Relaxed crystal structures

Tc2MnGe (Fm-3m), relaxed in r2SCAN:
{"group": "Fm-3m", "cell": {"a": 5.997}, "sites": [["Tc", "8c", 0.25, 0.25, 0.25], ["Mn", "4a", 0, 0, 0], ["Ge", "4b", 0.5, 0.5, 0.5]]}
